Relaxed crystal structures

HfRh6SiP3 (P-6), relaxed in r2SCAN:
{"group": "P-6", "cell": {"a": 6.969, "c": 3.685}, "sites": [["Hf", "1a", 0, 0, 0], ["Rh", "3j", 0.4907, 0.0696, 0], ["Rh", "3k", 0.1695, 0.7846, 0.5], ["Si", "1c", "1/3", "2/3", 0], ["P", "3k", 0.367, 0.1709, 0.5]]}

Hf4Rh5Ir (C2/m), relaxed in r2SCAN:
{"group": "C2/m", "cell": {"a": 14.717, "b": 4.264, "c": 5.587, "beta": 110.84}, "sites": [["Hf", "4i", 0.1968, 0, 0.6247], ["Hf", "4i", 0.4183, 0, 0.1601], ["Rh", "2a", 0, 0, 0], ["Rh", "4i", 0.2052, 0, 0.1197], ["Rh", "4i", 0.3859, 0, 0.6505], ["Ir", "2c", 0, 0, 0.5]]}

Mg3HfRh4 (P4/mmm), relaxed in r2SCAN:
{"group": "P4/mmm", "cell": {"a": 4.418, "c": 6.264}, "sites": [["Mg", "1a", 0, 0, 0], ["Mg", "1b", 0, 0, 0.5], ["Mg", "1c", 0.5, 0.5, 0], ["Hf", "1d", 0.5, 0.5, 0.5], ["Rh", "4i", 0, 0.5, 0.2496]]}

Hf2Ni3Rh3 (Pmmm), relaxed in r2SCAN:
{"group": "Pmmm", "cell": {"a": 3.839, "b": 3.883, "c": 7.484}, "sites": [["Hf", "2q", 0, 0, 0.2489], ["Ni", "1e", 0, 0.5, 0], ["Ni", "2t", 0.5, 0.5, 0.2446], ["Rh", "1b", 0.5, 0, 0], ["Rh", "1d", 0.5, 0, 0.5], ["Rh", "1g", 0, 0.5, 0.5]]}

Hf4Rh5Ir (Cmmm), relaxed in r2SCAN:
{"group": "Cmmm", "cell": {"a": 4.653, "b": 15.334, "c": 4.653}, "sites": [["Hf", "4i", 0, 0.3912, 0], ["Hf", "4j", 0, 0.1088, 0.5], ["Rh", "2a", 0, 0, 0], ["Rh", "4i", 0, 0.192, 0], ["Rh", "4j", 0, 0.3077, 0.5], ["Ir", "2c", 0.5, 0, 0.5]]}
